Relaxed structures from a DFT study of the aqueous equilibrium [Sn(OH)6]²⁻ + H4SiO4 ⇌ [Sn(H3SiO4)(OH)5]²⁻ + H2O; ligand, in any protonation state: silicate

They can include metastable forms and fragments. Learned potentials proposed many of the starting structures.

A dissolved species (8 H, 9 O, 1 Si and 1 Sn atoms, charge -2, singlet), relaxed in B3LYP-D4 in a continuum of water:
19
pbc="F F F"
Sn -1.041 -0.099 0.35
O 0.737 1.042 0.312
Si 1.986 0.67 -0.634
O 3.272 1.697 -0.524
O 1.556 0.776 -2.225
O 2.517 -0.851 -0.262
O 0.137 -1.85 0.447
O -0.995 0.141 2.414
O -2.178 1.612 0.054
O -0.897 -0.222 -1.744
O -2.728 -1.321 0.426
H 3.795 1.67 0.29
H 0.626 0.424 -2.291
H 1.733 -1.387 0.055
H 0.113 -2.198 1.351
H -1.799 -0.249 2.787
H -2.309 2.052 0.907
H -1.009 -1.14 -2.031
H -3.516 -0.768 0.316

A dissolved species (8 H, 9 O, 1 Si and 1 Sn atoms, charge -2, singlet), relaxed in B3LYP-D4 in a continuum of water:
19
pbc="F F F"
Sn -0.047 -1.136 -0.011
O -0.556 2.233 1.54
Si 0.573 2.062 0.343
O 1.156 0.561 0.36
O 1.7 3.247 0.556
O -0.076 2.398 -1.137
O -0.911 -0.098 -1.645
O 0.669 -2.06 1.697
O -1.233 -2.803 -0.409
O -1.506 -0.254 1.218
O 1.519 -1.832 -1.187
H -1.77 -2.624 -1.196
H -0.442 1.546 -1.51
H -0.552 -0.459 -2.469
H 1.524 -2.469 1.499
H -2.375 -0.299 0.792
H 1.314 -2.736 -1.471
H 2.076 3.35 1.443
H -1.061 1.373 1.587

A dissolved species (8 H, 9 O, 1 Si and 1 Sn atoms, charge -2, singlet), relaxed in B3LYP-D4 in a continuum of water:
19
pbc="F F F"
Sn 0.83 -0.083 -0.742
O -0.783 -1.149 0.091
Si -1.89 -0.444 1.025
O -1.14 0.242 2.33
O -3.063 -1.457 1.585
O -2.739 0.683 0.168
O 2.025 -1.688 -0.175
O -0.517 1.503 -1.105
O 2.417 0.912 -1.65
O 1.183 0.848 1.127
O 0.317 -0.925 -2.563
H -0.219 0.523 2.059
H -2.799 -2.12 2.239
H -2.073 1.152 -0.408
H 2.899 -1.581 -0.579
H -0.172 2.32 -0.715
H 2.872 1.457 -0.99
H 1.934 0.407 1.552
H 0.92 -0.601 -3.249

A dissolved species with 12 outer waters (32 H, 21 O, 1 Si and 1 Sn atoms, charge -2, singlet), relaxed in B3LYP-D4 in a continuum of water:
55
pbc="F F F"
Sn 0.548 0.552 -0.827
O -0.749 -0.09 0.677
Si -1.932 0.648 1.499
O -1.424 1.003 3.031
O -3.274 -0.282 1.68
O -2.432 1.999 0.715
O 1.414 -1.347 -0.809
O -0.288 2.484 -0.749
O 1.838 1.155 -2.377
O 1.904 1.215 0.622
O -0.859 -0.006 -2.237
H -0.537 1.455 3.073
H -3.178 -1.139 2.171
H -1.709 2.334 0.108
H 2.026 -1.417 -1.568
H -0.565 2.73 -1.645
H 2.469 1.825 -2.056
H 2.392 0.442 0.97
H -0.63 0.344 -3.117
O -4.527 -1.174 -0.68
H -3.771 -1.541 -1.19
H -4.118 -0.836 0.145
O 3.502 2.944 -0.616
H 4.425 2.891 -0.327
H 3.003 2.27 -0.071
O -0.152 -3.538 -0.947
H -0.97 -3.189 -1.367
H 0.455 -2.748 -0.95
O -1.953 -0.876 5.031
H -1.734 -0.168 4.385
H -2.293 -1.595 4.462
O -2.773 -2.628 2.952
H -1.918 -2.788 2.462
H -3.343 -3.39 2.771
O 3.088 -1.063 -3.19
H 2.711 -0.171 -2.948
H 4.024 -1.014 -2.948
O -2.32 -2.171 -2.089
H -1.759 -1.339 -2.201
H -2.554 -2.448 -2.987
O 1.267 4.617 -0.045
H 2.159 4.245 -0.195
H 0.675 3.856 -0.27
O 0.943 2.267 2.87
H 1.586 2.036 3.557
H 1.32 1.889 2.021
O 2.968 -1.401 1.371
H 2.417 -1.497 0.544
H 3.883 -1.519 1.076
O -0.432 -2.635 1.667
H -0.387 -3.143 0.824
H -0.468 -1.7 1.344
O 0.338 1.424 -4.571
H 0.986 1.401 -3.815
H 0.71 0.826 -5.236
